Relaxed structures from a DFT study of AlHMe2 adsorbed on bare W(110)

They can include metastable forms and reference structures, such as a clean host or a free molecule. Learned potentials proposed many of the starting structures, and made any amorphous part.

A slab (AlC2H7W64), relaxed in r2SCAN+rVV10 with the first 32 atoms held:
74
Lattice="10.9511 0 0 -3.6504 10.3248 0 0 0 28" pbc="T T F"
W 0.913 1.291 5
W 3.65 1.291 5
W 6.388 1.291 5
W 9.126 1.291 5
W 0 3.872 5
W 2.738 3.872 5
W 5.476 3.872 5
W 8.213 3.872 5
W -0.913 6.453 5
W 1.825 6.453 5
W 4.563 6.453 5
W 7.301 6.453 5
W -1.825 9.034 5
W 0.913 9.034 5
W 3.65 9.034 5
W 6.388 9.034 5
W 0 0 7.235
W 2.738 0 7.235
W 5.476 0 7.235
W 8.213 0 7.235
W -0.913 2.581 7.235
W 1.825 2.581 7.235
W 4.563 2.581 7.235
W 7.301 2.581 7.235
W -1.825 5.162 7.235
W 0.913 5.162 7.235
W 3.65 5.162 7.235
W 6.388 5.162 7.235
W -2.738 7.744 7.235
W 0 7.744 7.235
W 2.738 7.744 7.235
W 5.476 7.744 7.235
W 0.925 1.284 9.492
W 3.637 1.308 9.479
W 6.388 1.289 9.477
W 9.126 1.292 9.475
W 0.019 3.859 9.486
W 2.743 3.875 9.481
W 5.487 3.881 9.461
W 8.216 3.872 9.473
W -0.911 6.448 9.468
W 1.825 6.455 9.474
W 4.561 6.457 9.48
W 7.301 6.455 9.479
W -1.832 9.019 9.453
W 0.904 9.043 9.483
W 3.645 9.037 9.48
W 6.382 9.036 9.477
W 4.597 2.622 11.614
W 7.303 2.579 11.647
W 10.021 2.568 11.621
W 6.383 5.148 11.637
W 0.914 5.187 11.622
W 3.652 5.178 11.642
W 9.127 5.153 11.636
W 0.006 7.727 11.635
W 5.47 7.738 11.647
W 8.208 7.733 11.616
W 2.737 7.757 11.645
W 4.556 10.323 11.646
W 7.273 10.311 11.623
W 5.491 0.016 11.653
W -0.934 10.279 11.691
W 1.829 2.606 11.822
H -0.993 10.166 13.501
H 0.868 3.18 13.698
Al 3.394 1.442 13.816
C 1.689 2.599 14.189
H 1.157 1.849 14.783
H 2.169 3.331 14.844
H 5.152 0.593 15.462
C 4.355 1.339 15.513
H 4.818 2.298 15.757
H 3.686 1.067 16.334

A slab (AlC2H7W64), relaxed in r2SCAN+rVV10 with the first 32 atoms held:
74
Lattice="10.9511 0 0 -3.6504 10.3248 0 0 0 28" pbc="T T F"
W 0.913 1.291 5
W 3.65 1.291 5
W 6.388 1.291 5
W 9.126 1.291 5
W 0 3.872 5
W 2.738 3.872 5
W 5.476 3.872 5
W 8.213 3.872 5
W -0.913 6.453 5
W 1.825 6.453 5
W 4.563 6.453 5
W 7.301 6.453 5
W -1.825 9.034 5
W 0.913 9.034 5
W 3.65 9.034 5
W 6.388 9.034 5
W 0 0 7.235
W 2.738 0 7.235
W 5.476 0 7.235
W 8.213 0 7.235
W -0.913 2.581 7.235
W 1.825 2.581 7.235
W 4.563 2.581 7.235
W 7.301 2.581 7.235
W -1.825 5.162 7.235
W 0.913 5.162 7.235
W 3.65 5.162 7.235
W 6.388 5.162 7.235
W -2.738 7.744 7.235
W 0 7.744 7.235
W 2.738 7.744 7.235
W 5.476 7.744 7.235
W 0.911 1.289 9.48
W 3.651 1.287 9.473
W 6.387 1.29 9.475
W 9.123 1.296 9.477
W -0.004 3.872 9.48
W 2.732 3.858 9.461
W 5.477 3.872 9.477
W 8.209 3.876 9.48
W 1.824 6.447 9.48
W -0.914 6.452 9.474
W 4.542 6.459 9.479
W 7.29 6.459 9.483
W -1.82 9.034 9.469
W 0.931 9.021 9.486
W 3.661 9.024 9.492
W 6.4 9.046 9.453
W 0.008 0.008 11.616
W 2.747 0.002 11.636
W 5.482 0.021 11.621
W 8.217 0.031 11.623
W -0.909 2.589 11.647
W 1.837 2.592 11.637
W 4.566 2.581 11.647
W 7.301 2.589 11.646
W 3.623 5.118 11.615
W 0.898 5.156 11.642
W 9.113 5.159 11.645
W -2.72 7.744 11.635
W -0.023 7.735 11.622
W 6.378 5.143 11.654
W 5.512 7.78 11.691
W 2.715 7.732 11.823
H 5.596 7.876 13.5
H 1.85 8.444 13.702
Al 4.335 6.645 13.816
C 2.676 7.867 14.189
H 2.152 7.168 14.847
H 3.206 8.62 14.781
H 5.719 5.274 15.466
C 4.757 5.788 15.519
H 3.999 5.045 15.78
H 4.806 6.52 16.331

A slab (AlC2H7W64), relaxed in r2SCAN+rVV10 with the first 32 atoms held:
74
Lattice="10.9511 0 0 -3.6504 10.3248 0 0 0 28" pbc="T T F"
W 0.913 1.291 5
W 3.65 1.291 5
W 6.388 1.291 5
W 9.126 1.291 5
W 0 3.872 5
W 2.738 3.872 5
W 5.476 3.872 5
W 8.213 3.872 5
W -0.913 6.453 5
W 1.825 6.453 5
W 4.563 6.453 5
W 7.301 6.453 5
W -1.825 9.034 5
W 0.913 9.034 5
W 3.65 9.034 5
W 6.388 9.034 5
W 0 0 7.235
W 2.738 0 7.235
W 5.476 0 7.235
W 8.213 0 7.235
W -0.913 2.581 7.235
W 1.825 2.581 7.235
W 4.563 2.581 7.235
W 7.301 2.581 7.235
W -1.825 5.162 7.235
W 0.913 5.162 7.235
W 3.65 5.162 7.235
W 6.388 5.162 7.235
W -2.738 7.744 7.235
W 0 7.744 7.235
W 2.738 7.744 7.235
W 5.476 7.744 7.235
W 0.904 1.283 9.457
W 3.644 1.276 9.467
W 6.377 1.291 9.484
W 9.117 1.291 9.477
W 0 3.876 9.481
W 2.75 3.866 9.477
W 5.489 3.878 9.474
W 8.216 3.869 9.489
W -0.898 6.45 9.48
W 1.826 6.451 9.478
W 4.566 6.465 9.457
W 7.311 6.451 9.486
W -1.823 9.029 9.484
W 0.917 9.03 9.483
W 3.647 9.039 9.473
W 6.387 9.033 9.473
W 0.013 0.006 11.629
W 5.496 -0.001 11.645
W 8.226 0.018 11.642
W 1.803 2.546 11.625
W -0.873 2.554 11.643
W 3.674 5.212 11.621
W -0.005 7.718 11.642
W 2.734 7.749 11.642
W 5.476 7.736 11.622
W 8.204 7.751 11.642
W -0.89 10.31 11.639
W 4.57 2.561 11.747
W 7.337 2.584 11.682
W -1.81 5.138 11.684
W 0.918 5.131 11.682
W 6.375 5.181 11.655
C 7.596 4.302 13.361
H 4.695 2.543 13.544
Al 3.162 3.597 13.746
H 7.535 3.262 13.779
H 8.543 4.708 13.8
H 6.781 4.862 13.88
C 2.914 3.771 15.669
H 1.995 4.313 15.901
H 2.858 2.788 16.143
H 3.747 4.316 16.121

A slab (AlC2H7W64), relaxed in r2SCAN+rVV10 with the first 32 atoms held:
74
Lattice="10.9511 0 0 -3.6504 10.3248 0 0 0 28" pbc="T T F"
W 0.913 1.291 5
W 3.65 1.291 5
W 6.388 1.291 5
W 9.126 1.291 5
W 0 3.872 5
W 2.738 3.872 5
W 5.476 3.872 5
W 8.213 3.872 5
W -0.913 6.453 5
W 1.825 6.453 5
W 4.563 6.453 5
W 7.301 6.453 5
W -1.825 9.034 5
W 0.913 9.034 5
W 3.65 9.034 5
W 6.388 9.034 5
W 0 0 7.235
W 2.738 0 7.235
W 5.476 0 7.235
W 8.213 0 7.235
W -0.913 2.581 7.235
W 1.825 2.581 7.235
W 4.563 2.581 7.235
W 7.301 2.581 7.235
W -1.825 5.162 7.235
W 0.913 5.162 7.235
W 3.65 5.162 7.235
W 6.388 5.162 7.235
W -2.738 7.744 7.235
W 0 7.744 7.235
W 2.738 7.744 7.235
W 5.476 7.744 7.235
W 0.921 1.294 9.467
W 3.658 1.283 9.482
W 6.391 1.298 9.466
W 9.13 1.287 9.49
W 0.003 3.871 9.48
W 2.743 3.868 9.481
W 5.476 3.877 9.48
W 8.219 3.879 9.462
W 1.829 6.448 9.477
W 4.563 6.446 9.467
W -0.909 6.454 9.476
W 7.296 6.456 9.483
W -1.833 9.039 9.481
W 0.907 9.025 9.457
W 3.648 9.036 9.49
W 6.38 9.04 9.486
W -0.911 2.583 11.646
W 1.831 2.566 11.639
W 7.332 2.615 11.647
W 0.918 5.148 11.641
W 9.12 5.142 11.639
W 3.663 5.169 11.639
W -2.692 7.702 11.633
W 0.002 7.732 11.62
W 2.738 7.729 11.631
W -0.947 10.317 11.634
W 8.198 0.041 11.694
W 4.576 2.599 11.669
W 6.384 5.184 11.651
W 5.483 7.762 11.677
W 1.808 10.284 11.71
W 7.297 10.311 11.678
C 5.827 9.44 13.359
H 1.8 10.112 13.511
Al 6.255 1.377 13.753
H 5.773 8.388 13.757
H 6.804 9.822 13.765
H 5.055 9.996 13.935
C 6.441 1.549 15.687
H 7.015 2.438 15.956
H 6.942 0.678 16.118
H 5.457 1.628 16.158

The free adsorbate (AlC2H7), relaxed in r2SCAN+rVV10:
10
AlC2H7
Al -0.02 -0.524 -0.503
H -0.094 -1.649 -1.627
C 1.469 -0.488 0.752
H 2.116 0.372 0.547
H 2.098 -1.379 0.717
H 1.124 -0.36 1.783
C -1.44 0.808 -0.421
H -1.588 1.295 -1.39
H -2.398 0.335 -0.18
H -1.267 1.589 0.321

A slab (AlC2H7W64), relaxed in rev-vdW-DF2 with the first 32 atoms held:
74
Lattice="10.9873 0 0 -3.6624 10.3589 0 0 0 28.0924" pbc="T T F"
W 0.916 1.295 5.016
W 3.662 1.295 5.016
W 6.409 1.295 5.016
W 9.156 1.295 5.016
W 0 3.885 5.016
W 2.747 3.885 5.016
W 5.494 3.885 5.016
W 8.24 3.885 5.016
W -0.916 6.474 5.016
W 1.831 6.474 5.016
W 4.578 6.474 5.016
W 7.325 6.474 5.016
W -1.831 9.064 5.016
W 0.916 9.064 5.016
W 3.662 9.064 5.016
W 6.409 9.064 5.016
W 0 0 7.259
W 2.747 0 7.259
W 5.494 0 7.259
W 8.24 0 7.259
W -0.916 2.59 7.259
W 1.831 2.59 7.259
W 4.578 2.59 7.259
W 7.325 2.59 7.259
W -1.831 5.179 7.259
W 0.916 5.179 7.259
W 3.662 5.179 7.259
W 6.409 5.179 7.259
W -2.747 7.77 7.259
W 0 7.77 7.259
W 2.747 7.77 7.259
W 5.494 7.77 7.259
W 0.93 1.288 9.521
W 3.649 1.312 9.506
W 6.41 1.295 9.504
W 9.156 1.295 9.502
W 0.02 3.871 9.514
W 2.752 3.887 9.509
W 5.506 3.895 9.486
W 8.244 3.885 9.5
W -0.914 6.469 9.496
W 1.832 6.477 9.502
W 4.575 6.477 9.508
W 7.326 6.477 9.507
W -1.838 9.048 9.48
W 0.906 9.073 9.51
W 3.657 9.067 9.508
W 6.403 9.065 9.505
W 4.611 2.631 11.648
W 5.507 0.016 11.683
W 7.326 2.587 11.678
W 10.053 2.574 11.652
W -1.828 5.17 11.668
W 0.92 5.205 11.655
W 3.666 5.198 11.676
W 6.404 5.165 11.671
W 0.002 7.753 11.666
W 2.745 7.782 11.678
W 5.488 7.764 11.68
W 8.234 7.757 11.653
W -0.937 10.312 11.724
W 7.297 10.341 11.657
W 4.571 10.356 11.68
W 1.836 2.615 11.844
H -0.999 10.213 13.547
H 0.864 3.205 13.739
Al 3.406 1.459 13.856
C 1.688 2.616 14.229
H 1.151 1.858 14.824
H 2.176 3.35 14.89
H 5.177 0.618 15.514
C 4.365 1.359 15.567
H 4.813 2.331 15.822
H 3.685 1.069 16.384

A slab (AlC2H7W64), relaxed in vdW-DF2 with the first 32 atoms held:
74
Lattice="11.2424 0 0 -3.7475 10.5994 0 0 0 28.7448" pbc="T T F"
W 0.937 1.325 5.133
W 3.747 1.325 5.133
W 6.558 1.325 5.133
W 9.369 1.325 5.133
W 0 3.975 5.133
W 2.811 3.975 5.133
W 5.622 3.975 5.133
W 8.431 3.975 5.133
W -0.937 6.625 5.133
W 1.873 6.625 5.133
W 4.684 6.625 5.133
W 7.495 6.625 5.133
W -1.874 9.274 5.133
W 0.937 9.274 5.133
W 3.747 9.274 5.133
W 6.558 9.274 5.133
W 0 0 7.428
W 2.811 0 7.428
W 5.622 0 7.428
W 8.431 0 7.428
W -0.937 2.65 7.428
W 1.873 2.65 7.428
W 4.684 2.65 7.428
W 7.495 2.65 7.428
W -1.874 5.299 7.428
W 0.937 5.299 7.428
W 3.747 5.299 7.428
W 6.558 5.299 7.428
W -2.811 7.95 7.428
W 0 7.95 7.428
W 2.811 7.95 7.428
W 5.622 7.95 7.428
W 0.955 1.317 9.748
W 3.736 1.34 9.736
W 6.559 1.325 9.727
W 9.368 1.326 9.726
W 0.016 3.964 9.735
W 2.815 3.975 9.736
W 5.633 3.983 9.714
W 8.434 3.976 9.725
W -0.936 6.619 9.721
W 1.874 6.627 9.726
W 4.682 6.626 9.733
W 7.495 6.626 9.732
W -1.878 9.26 9.707
W 0.923 9.285 9.736
W 3.744 9.276 9.731
W 6.554 9.277 9.73
W 5.642 0.008 11.946
W 7.492 2.648 11.949
W 10.286 2.638 11.925
W 4.713 2.682 11.938
W -1.872 5.292 11.943
W 0.937 5.328 11.931
W 3.749 5.318 11.95
W 6.553 5.284 11.947
W 0 7.937 11.941
W 8.426 7.939 11.928
W 7.469 10.583 11.928
W 5.616 7.943 11.956
W 2.811 7.957 11.952
W -0.944 10.558 12.032
W 4.678 10.595 11.953
W 1.877 2.684 12.078
H -0.98 10.552 13.884
Al 3.356 1.586 14.226
H 0.847 3.192 14.23
C 1.663 2.665 14.74
H 1.161 1.895 15.34
H 2.12 3.413 15.395
H 5.339 0.763 15.674
C 4.542 1.498 15.809
H 5.012 2.467 16.003
H 3.968 1.22 16.699

A slab (AlC2H7W64), relaxed in rev-vdW-DF2 with the first 32 atoms held:
74
Lattice="10.9873 0 0 -3.6624 10.3589 0 0 0 28.0924" pbc="T T F"
W 0.916 1.295 5.016
W 3.662 1.295 5.016
W 6.409 1.295 5.016
W 9.156 1.295 5.016
W 0 3.885 5.016
W 2.747 3.885 5.016
W 5.494 3.885 5.016
W 8.24 3.885 5.016
W -0.916 6.474 5.016
W 1.831 6.474 5.016
W 4.578 6.474 5.016
W 7.325 6.474 5.016
W -1.831 9.064 5.016
W 0.916 9.064 5.016
W 3.662 9.064 5.016
W 6.409 9.064 5.016
W 0 0 7.259
W 2.747 0 7.259
W 5.494 0 7.259
W 8.24 0 7.259
W -0.916 2.59 7.259
W 1.831 2.59 7.259
W 4.578 2.59 7.259
W 7.325 2.59 7.259
W -1.831 5.179 7.259
W 0.916 5.179 7.259
W 3.662 5.179 7.259
W 6.409 5.179 7.259
W -2.747 7.77 7.259
W 0 7.77 7.259
W 2.747 7.77 7.259
W 5.494 7.77 7.259
W 0.925 1.298 9.495
W 3.672 1.287 9.509
W 6.412 1.301 9.492
W 9.161 1.291 9.517
W 0.003 3.883 9.507
W 2.753 3.88 9.51
W 5.495 3.89 9.507
W 8.247 3.893 9.487
W -0.911 6.476 9.505
W 1.835 6.469 9.505
W 4.579 6.467 9.494
W 7.319 6.477 9.509
W -1.839 9.069 9.509
W 0.91 9.055 9.484
W 3.66 9.067 9.517
W 6.401 9.07 9.512
W 8.216 0.043 11.724
W -0.911 2.591 11.677
W 1.839 2.574 11.672
W 4.59 2.608 11.699
W 7.356 2.625 11.678
W 0.921 5.165 11.674
W 3.676 5.185 11.673
W 6.405 5.203 11.682
W 9.152 5.159 11.672
W -2.7 7.728 11.665
W 0.002 7.755 11.656
W 2.745 7.75 11.662
W 5.503 7.789 11.707
W -0.951 10.347 11.666
W 1.814 10.317 11.742
W 7.32 10.342 11.71
C 5.834 9.48 13.397
H 1.774 10.167 13.556
Al 6.27 1.391 13.794
H 5.782 8.418 13.793
H 6.821 9.865 13.802
H 5.061 10.037 13.985
C 6.47 1.573 15.737
H 7.14 2.406 15.992
H 6.877 0.651 16.181
H 5.491 1.766 16.203

A slab (AlC2H7W64), relaxed in vdW-DF2 with the first 32 atoms held:
74
Lattice="11.2424 0 0 -3.7475 10.5994 0 0 0 28.7448" pbc="T T F"
W 0.937 1.325 5.133
W 3.747 1.325 5.133
W 6.558 1.325 5.133
W 9.369 1.325 5.133
W 0 3.975 5.133
W 2.811 3.975 5.133
W 5.622 3.975 5.133
W 8.431 3.975 5.133
W -0.937 6.625 5.133
W 1.873 6.625 5.133
W 4.684 6.625 5.133
W 7.495 6.625 5.133
W -1.874 9.274 5.133
W 0.937 9.274 5.133
W 3.747 9.274 5.133
W 6.558 9.274 5.133
W 0 0 7.428
W 2.811 0 7.428
W 5.622 0 7.428
W 8.431 0 7.428
W -0.937 2.65 7.428
W 1.873 2.65 7.428
W 4.684 2.65 7.428
W 7.495 2.65 7.428
W -1.874 5.299 7.428
W 0.937 5.299 7.428
W 3.747 5.299 7.428
W 6.558 5.299 7.428
W -2.811 7.95 7.428
W 0 7.95 7.428
W 2.811 7.95 7.428
W 5.622 7.95 7.428
W 0.945 1.326 9.722
W 3.758 1.314 9.734
W 6.56 1.33 9.723
W 9.369 1.323 9.742
W 0.003 3.974 9.73
W 2.818 3.969 9.734
W 5.624 3.982 9.731
W 8.439 3.984 9.71
W -0.933 6.626 9.728
W 1.877 6.619 9.728
W 4.687 6.62 9.721
W 7.49 6.629 9.731
W -1.883 9.279 9.731
W 0.931 9.266 9.707
W 3.742 9.282 9.742
W 6.549 9.281 9.741
W 1.889 2.639 11.949
W -0.931 2.659 11.945
W 0.941 5.286 11.949
W 3.756 5.3 11.95
W 9.361 5.279 11.946
W -2.767 7.91 11.936
W -0.001 7.937 11.929
W 2.803 7.928 11.93
W -0.971 10.59 11.935
W 8.427 0.038 11.999
W 4.695 2.674 11.977
W 7.534 2.677 11.964
W 6.551 5.323 11.951
W 5.629 7.959 11.979
W -3.744 10.587 11.984
W 1.868 10.556 12.034
C 5.902 9.753 13.829
H 1.915 10.465 13.875
Al 6.329 1.497 14.108
H 5.874 8.688 14.155
H 6.9 10.113 14.169
H 5.181 10.27 14.476
C 6.537 1.702 16.061
H 6.975 2.67 16.314
H 7.183 0.92 16.471
H 5.567 1.626 16.56
